Relaxed surfaces of Mg2PtTi2O8 (C2/m)

Miller indices refer to the conventional cell with roughly a = 10.0 Å, b = 6.0 Å, c = 5.0 Å, beta = 110.0°. A slab's termination, or an adsorbate's site, needn't be the most stable one. Unless it was free, the lattice is the bulk crystal's, which may come from another functional.

A (100) slab with OH added as an adsorbate (1 H, 4 Mg, 17 O, 2 Pt and 4 Ti atoms, net moment 1 μB), relaxed in r2SCAN with the first 14 atoms held:
28
Lattice="5.1284 0 0 0 5.8433 0 0 0 23.6474" pbc="T T F"
Mg 1.698 0 6.677
O 0.704 1.571 7.001
O 0.704 4.272 7.001
O 3.542 0 7.072
O 3.398 2.922 7.141
Ti 4.285 1.426 8.135
Pt 1.67 2.922 8.132
Ti 4.285 4.418 8.135
O 5.036 0 9.158
O 5.066 2.922 9.173
O 2.626 1.56 9.298
O 2.626 4.284 9.298
Mg 1.591 0 10.236
Mg 2.656 2.922 10.912
O 1.61 1.346 11.845
O 1.605 4.501 11.825
O 4.368 2.929 11.948
O 4.267 0.008 11.983
Pt 2.544 0.004 13.017
Ti 5.061 1.504 13.047
Ti 5.119 4.314 12.98
O 0.803 0.007 14.003
O 0.716 2.928 14.04
O 3.438 4.432 14.02
O 3.452 1.406 14.082
Mg 2.494 2.933 14.916
O 2.742 3.299 16.757
H 2.229 3.895 17.309

A (100) slab (4 Mg, 16 O, 2 Pt and 4 Ti atoms), relaxed in r2SCAN with the first 14 atoms held:
26
Lattice="5.1284 0 0 0 5.8433 0 0 0 23.6474" pbc="T T F"
Mg 1.698 0 6.677
O 0.704 1.571 7.001
O 0.704 4.272 7.001
O 3.542 0 7.072
O 3.398 2.922 7.141
Ti 4.285 1.426 8.135
Pt 1.67 2.922 8.132
Ti 4.285 4.418 8.135
O 5.036 0 9.158
O 5.066 2.922 9.173
O 2.626 1.56 9.298
O 2.626 4.284 9.298
Mg 1.591 0 10.236
Mg 2.656 2.922 10.912
O 1.62 1.36 11.849
O 1.617 4.478 11.848
O 4.336 2.924 11.991
O 4.307 5.842 11.976
Ti 5.083 1.504 12.999
Ti 5.097 4.356 13.028
Pt 2.576 5.84 13.015
O 0.848 5.842 14.008
O 3.544 1.345 14.144
O 0.704 2.919 14.077
O 3.539 4.489 14.146
Mg 2.548 2.915 14.47

A (100) slab (4 Mg, 16 O, 2 Pt and 4 Ti atoms), relaxed in HSE06+D4 with the first 14 atoms held:
26
Lattice="5.1284 0 0 0 5.8433 0 0 0 23.6474" pbc="T T F"
Mg 1.698 0 6.677
O 0.704 1.571 7.001
O 0.704 4.272 7.001
O 3.542 0 7.072
O 3.398 2.922 7.141
Ti 4.285 1.426 8.135
Pt 1.67 2.922 8.132
Ti 4.285 4.418 8.135
O 5.036 0 9.158
O 5.066 2.922 9.173
O 2.626 1.56 9.298
O 2.626 4.284 9.298
Mg 1.591 0 10.236
Mg 2.656 2.922 10.912
O 1.621 1.36 11.834
O 1.621 4.483 11.834
O 4.304 0 11.96
O 4.346 2.922 11.966
Pt 2.574 0 12.976
Ti 5.089 1.497 12.975
Ti 5.089 4.347 12.975
O 0.85 0 13.949
O 0.7 2.922 14.024
O 3.536 1.352 14.081
O 3.536 4.491 14.081
Mg 2.545 2.922 14.395
